Relaxed surfaces of Cs8Li4AlGa3As8 (C2)

Miller indices refer to the conventional cell with roughly a = 17.6 Å, b = 6.2 Å, c = 12.4 Å, beta = 110.7°. A slab's termination, or an adsorbate's site, needn't be the most stable one. Unless it was free, the lattice is the bulk crystal's, which may come from another functional.

A (100) slab (2 Al, 16 As, 16 Cs, 6 Ga and 8 Li atoms), relaxed in r2SCAN+rVV10:
48
Lattice="6.2155 0 0 0 12.3865 0 0 0 30.5684" pbc="T T F"
Cs 4.591 7.72 7.828
Cs 1.618 10.869 7.829
Cs 4.804 1.58 7.943
Cs 1.418 4.623 7.942
As 1.484 7.792 9.533
As 4.723 10.796 9.531
As 1.754 1.491 9.598
As 4.468 4.713 9.598
Li 0.002 0.032 10.955
Li 0.007 3.099 10.956
Ga 3.114 3.101 10.955
Li 6.214 6.171 10.956
Ga 3.106 6.369 10.957
Li 3.101 9.294 10.955
Al 6.21 9.295 10.957
Ga 3.109 12.221 10.956
As 4.476 1.492 12.318
As 1.756 4.708 12.324
As 4.712 7.791 12.388
As 1.489 10.799 12.388
Cs 1.436 1.588 13.946
Cs 4.824 4.621 13.944
Cs 1.573 7.713 14.031
Cs 4.595 10.867 14.04
Cs 4.68 1.581 16.537
Cs 1.487 10.813 16.529
Cs 1.716 4.673 16.624
Cs 4.544 7.705 16.622
As 1.605 1.502 18.18
As 4.864 4.586 18.245
As 4.596 10.881 18.18
As 1.368 7.801 18.25
Li 6.209 -0.001 19.614
Ga 6.214 2.925 19.612
Li 3.106 3.123 19.612
Ga 0.007 6.193 19.613
Li 3.115 6.194 19.612
Li 3.11 9.262 19.613
Ga 0.002 9.459 19.613
Al 3.102 12.385 19.612
As 4.592 1.502 21.036
As 1.36 4.581 20.97
As 4.862 7.802 20.971
As 1.616 10.884 21.037
Cs 4.526 4.671 22.626
Cs 1.696 7.713 22.626
Cs 1.483 1.573 22.74
Cs 4.726 10.811 22.739

A (001) slab (1 Al, 8 As, 8 Cs, 3 Ga and 4 Li atoms), relaxed in r2SCAN+rVV10 with the first 10 atoms held:
24
Lattice="6.2155 0 0 -3.1077 8.8146 0 0 0 27.0353" pbc="T T F"
Cs 4.55 4.339 11.651
Li 3.108 1.094 12.09
Ga 0 1.025 12.278
Cs 1.56 6.595 12.507
As -1.508 8.03 13.121
As 4.59 1.834 14.097
Cs 1.488 3.328 14.596
Al 3.096 0 15.022
Li 6.2 0 15.022
Cs -1.62 5.487 15.447
Cs 1.656 5.126 7.453
As 4.723 3.766 8.021
Li 3.243 2.151 9.34
Ga -0.26 2.296 9.338
Cs -1.347 7.634 9.319
As 4.915 0.278 10.217
As 1.389 2.838 11.063
As 1.44 7.012 16.121
As 1.593 0.842 16.94
Ga 3.299 7.693 17.608
Cs 4.662 2.235 17.888
Li -0.227 7.718 17.962
As -1.906 6.152 19.024
Cs 1.232 4.753 19.491

A (100) slab (3 Al, 24 As, 24 Cs, 9 Ga and 12 Li atoms), relaxed in r2SCAN+rVV10 with the first 24 atoms held:
72
Lattice="6.2155 0 0 0 12.3865 0 0 0 38.8226" pbc="T T F"
Cs 1.488 10.821 16.444
Cs 4.668 1.575 16.45
Cs 1.722 4.674 16.531
Cs 4.55 7.708 16.531
As 1.6 1.504 18.01
As 4.59 10.877 18.018
As 4.863 4.588 18.069
As 1.379 7.804 18.08
Al 3.096 0 19.411
Li 6.2 0 19.411
Ga 0 2.929 19.408
Li 3.108 3.129 19.407
Ga 0.015 6.193 19.411
Li 3.124 6.193 19.411
Li 3.108 9.258 19.415
Ga 0 9.458 19.415
As 1.379 4.582 20.742
As 4.59 1.509 20.805
As 4.863 7.799 20.754
As 1.6 10.883 20.813
Cs 4.55 4.678 22.291
Cs 1.722 7.712 22.291
Cs 1.488 1.566 22.378
Cs 4.668 10.811 22.372
Cs 4.593 7.723 7.729
Cs 1.616 10.87 7.731
Cs 4.801 1.581 7.843
Cs 1.418 4.625 7.843
As 1.486 7.793 9.431
As 4.723 10.799 9.431
As 1.751 1.494 9.498
As 4.468 4.714 9.5
Li 0.001 0.035 10.854
Li 0.005 3.101 10.855
Ga 3.112 3.102 10.856
Li 6.214 6.172 10.855
Ga 3.107 6.371 10.857
Li 3.102 9.297 10.854
Al 6.211 9.298 10.855
Ga 3.108 12.223 10.856
As 4.472 1.493 12.218
As 1.757 4.71 12.223
As 4.714 7.793 12.287
As 1.488 10.802 12.286
Cs 1.428 1.591 13.842
Cs 4.827 4.621 13.839
Cs 1.576 7.717 13.927
Cs 4.595 10.868 13.932
Cs 4.595 1.518 24.891
Cs 1.576 4.67 24.895
Cs 4.827 7.766 24.983
Cs 1.428 10.795 24.981
As 1.488 1.585 26.537
As 4.714 4.594 26.536
As 1.757 7.676 26.6
As 4.472 10.893 26.604
Ga 3.108 0.163 27.967
Li 3.102 3.09 27.969
Al 6.211 3.089 27.968
Ga 3.107 6.016 27.965
Li 6.214 6.214 27.968
Li 0.005 9.286 27.967
Ga 3.112 9.284 27.967
Li 0.001 12.352 27.968
As 4.468 7.672 29.323
As 1.751 10.893 29.325
As 4.723 1.587 29.392
As 1.486 4.593 29.391
Cs 1.418 7.762 30.98
Cs 4.801 10.805 30.98
Cs 1.616 1.516 31.092
Cs 4.593 4.664 31.093
